Relaxed structures: Im-3m Mo(100) on Pca21 HfO2(100)

5 cells of Mo(100) on 2 of HfO2(100), with [012] along [011]; the film is strained by +1.2% and +0.7% in the plane and −0.5% along its normal. The learned potential PET-MAD placed the film on the substrate, for up to three pairs of terminations. DFT then relaxed up to 6 Å on each side of the interface, with the rest of the substrate held and the rest of the film rigid, and the same atoms of each slab alone.

The interface (Hf28Mo40O56), relaxed in r2SCAN+rVV10:
124
Lattice="5.0147 5.0371 0 -5.0147 5.0371 0 0 0 44.8" pbc="T T F"
O 0.014 3.817 7.253
O 0.014 8.854 7.253
O -2.552 6.164 7.439
O 2.463 6.164 7.439
Hf 1.203 2.534 8.187
Hf 1.203 7.571 8.187
Hf -1.223 4.989 8.369
Hf 3.792 4.989 8.369
O -2.295 3.434 9.056
O 2.72 3.434 9.056
O 0.083 1.286 9.304
O 0.083 6.323 9.304
O 0.109 3.794 9.843
O 0.11 8.831 9.843
O -2.277 5.881 10.181
O 2.738 5.881 10.181
Hf -1.196 2.518 10.778
Hf -1.197 7.554 10.778
Hf -3.836 5.009 11.103
Hf 1.179 5.009 11.103
O -2.835 3.27 11.674
O 2.18 3.27 11.674
O -0.183 1.26 12.095
O -0.183 6.297 12.095
O -0.191 3.772 12.402
O -0.191 8.809 12.402
O -2.869 5.731 12.889
O 2.146 5.731 12.889
Hf 1.165 2.522 13.408
Hf 1.165 7.559 13.408
Hf -1.165 5.04 13.749
Hf 3.85 5.04 13.749
O -2.146 3.213 14.267
O 2.869 3.213 14.267
O 0.203 1.261 14.804
O 0.203 6.298 14.804
O 0.203 3.779 14.963
O 0.203 8.816 14.963
O -2.146 5.731 15.501
O 2.869 5.731 15.501
Hf -1.165 2.521 16.019
Hf -1.165 7.559 16.019
Hf -3.849 5.04 16.36
Hf 1.165 5.04 16.36
O -2.869 3.213 16.878
O 2.146 3.213 16.878
O -0.203 1.261 17.416
O -0.203 6.298 17.416
O -0.203 3.779 17.575
O -0.203 8.816 17.575
O -2.869 5.731 18.112
O 2.146 5.731 18.112
Hf 1.165 2.522 18.63
Hf 1.165 7.559 18.63
Hf -1.165 5.04 18.971
Hf 3.85 5.04 18.971
O -2.146 3.213 19.49
O 2.869 3.213 19.49
O 0.19 1.245 19.938
O 0.191 6.293 20.003
O 0.226 3.769 20.253
O 0.185 8.808 20.252
O 2.831 5.745 20.724
O -2.166 5.79 20.714
Hf -1.159 2.501 21.229
Hf -1.164 7.552 21.29
Hf -3.799 5.018 21.583
Hf 1.183 5.016 21.629
O -2.822 3.23 22.11
O -0.1 1.262 22.392
O 2.317 3.381 22.393
O -0.142 6.28 22.577
O -0.222 3.741 22.963
O -0.159 8.793 22.991
O -2.793 5.8 23.346
O 2.179 5.815 23.407
Hf 1.312 7.584 23.876
Hf 0.835 2.188 23.976
Hf 3.377 4.468 24.236
Hf -1.089 5.137 24.257
O -2.397 3.662 24.848
O -0.309 0.802 24.878
O 2.39 2.893 25.122
O -0.023 6.714 25.149
Mo -1.36 7.342 26.738
Mo 1.031 3.393 26.764
Mo 1.286 6.277 26.841
Mo -0.315 0.396 26.869
Mo -2.311 4.166 26.864
Mo -3.327 6.29 28.246
Mo -1.334 2.309 28.252
Mo 2.733 4.406 28.273
Mo -0.387 5.266 28.288
Mo 0.657 8.387 28.262
Mo 0.685 3.298 29.873
Mo -2.347 4.316 29.928
Mo 4.685 5.335 29.922
Mo 1.668 6.352 29.893
Mo -1.343 7.346 29.884
Mo -1.336 2.309 31.39
Mo 2.666 4.341 31.396
Mo -0.333 5.324 31.396
Mo -3.328 6.342 31.39
Mo 0.655 8.359 31.396
Mo 0.666 3.32 33.005
Mo -2.343 4.327 33.005
Mo 4.677 5.335 33.005
Mo 1.669 6.342 33.005
Mo -1.34 7.35 33.005
Mo -1.339 2.315 34.526
Mo 2.673 4.329 34.526
Mo -0.336 5.337 34.526
Mo -3.344 6.344 34.526
Mo 0.667 8.359 34.526
Mo 0.668 3.321 36.177
Mo -2.341 4.328 36.177
Mo 4.68 5.336 36.177
Mo 1.671 6.343 36.177
Mo -1.338 7.35 36.177
Mo -1.33 2.317 37.508
Mo 2.682 4.332 37.508
Mo -0.327 5.339 37.508
Mo -3.336 6.346 37.508
Mo 0.676 8.361 37.508

The strained slab of Im-3m Mo(100) alone (Mo40), relaxed in r2SCAN+rVV10:
40
Lattice="5.0147 5.0371 0 -5.0147 5.0371 0 0 0 24" pbc="T T F"
Mo 0.569 3.386 6.706
Mo -2.44 4.394 6.706
Mo 4.581 5.401 6.706
Mo 1.572 6.408 6.706
Mo -1.437 7.416 6.706
Mo -1.441 2.378 8.027
Mo 2.571 4.393 8.027
Mo -0.438 5.401 8.027
Mo -3.447 6.408 8.027
Mo 0.565 8.423 8.027
Mo 0.564 3.385 9.697
Mo -2.444 4.392 9.697
Mo 4.576 5.4 9.697
Mo 1.567 6.407 9.697
Mo -1.441 7.414 9.697
Mo -1.442 2.378 11.177
Mo 2.57 4.393 11.177
Mo -0.439 5.401 11.177
Mo -3.447 6.408 11.177
Mo 0.564 8.423 11.177
Mo 0.564 3.386 12.795
Mo -2.445 4.393 12.795
Mo 4.576 5.401 12.795
Mo 1.567 6.408 12.795
Mo -1.442 7.415 12.795
Mo -1.44 2.38 14.316
Mo 2.571 4.395 14.316
Mo -0.437 5.403 14.316
Mo -3.446 6.41 14.316
Mo 0.566 8.425 14.316
Mo 0.566 3.386 15.967
Mo -2.442 4.394 15.967
Mo 4.578 5.401 15.967
Mo 1.569 6.409 15.967
Mo -1.44 7.416 15.967
Mo -1.431 2.383 17.298
Mo 2.58 4.397 17.298
Mo -0.429 5.405 17.298
Mo -3.437 6.412 17.298
Mo 0.574 8.427 17.298
